Computed properties of K2Li2SnTe4 (C222)

This crystal was derived from K2Li2ZrTe4 (C222; itself a constructed crystal) by replacing Zr by Sn.

We optimised the atoms and lattice with plane-wave r2SCAN in our DFT code, keeping the symmetry. We then ran the hybrid HSE06 (our DFT code) on the result. For comparison we relaxed it with PBEsol (our DFT code).

Computing times, on virtual CPUs of a shared AMD EPYC server
Method | k-points | One run
r2SCAN (our DFT code) | 4×4×4 | 81 s on 1 CPU
PBEsol (our DFT code) | 4×4×4 | 44 s on 1 CPU
r2SCAN+D3(BJ)-ATM (our DFT code) | 4×4×4 | 40 s on 1 CPU
HLE17 (VASP) | 4×4×4 | not given
DD-RSH-CAM (VASP) | 2×2×2 | not given
HSE06 (our DFT code) | 2×2×2 | 38 s on 1 CPU
One run is the wall time to compute the 9-atom cell from scratch, at fixed geometry with those k-points, plus any analysis of its bands, orbitals and charges, which differs between methods. One run of DD-RSH-CAM (VASP) leaves out the run for its permittivity.

Spin-orbit coupling is left out of the properties listed below, though the crystal holds Te.

Property | Method and value
Band gap (eV) | r2SCAN gives 1.15, HSE06 gives 1.58, PBEsol gives 0.68
Formation energy (eV/atom) | r2SCAN gives −0.927, PBEsol gives −0.746
Volume per atom (Å³) | r2SCAN gives 35.21, PBEsol gives 33.48
Mean static permittivity | r2SCAN gives 11.1
Bulk modulus (GPa) | PBEsol gives 12
Harmonic-mean electron mass (m_e) | r2SCAN gives 0.378, PBEsol gives 0.278

In r2SCAN the gap is indirect; the valence edge is mainly Te p; the conduction edge is mainly Te p and Sn s. HLE17 in the program VASP disagrees on the harmonic-mean electron mass, giving 0.514 m_e. The hybrid DD-RSH-CAM in the program VASP disagrees on the band gap, giving 2.09 eV.

At 0 K, r2SCAN finds no imaginary vibration at the zone centre, though the machine-learned potential PET-OMat-S+D3(BJ) finds a vibration that is very soft or unstable.

The crystal is orthorhombic (C222). Its primitive cell in extended XYZ format, in Å:
9
Lattice="3.2736 -7.3794 0 3.2736 7.3794 0 0 0 6.5589" pbc="T T T"
Li 0 0 0
Li 3.274 0 3.279
K 1.637 3.69 1.485
K 1.637 -3.69 5.074
Sn 3.274 0 0
Te 4.833 -1.632 4.981
Te 1.714 1.632 4.981
Te 4.833 1.632 1.577
Te 1.714 -1.632 1.577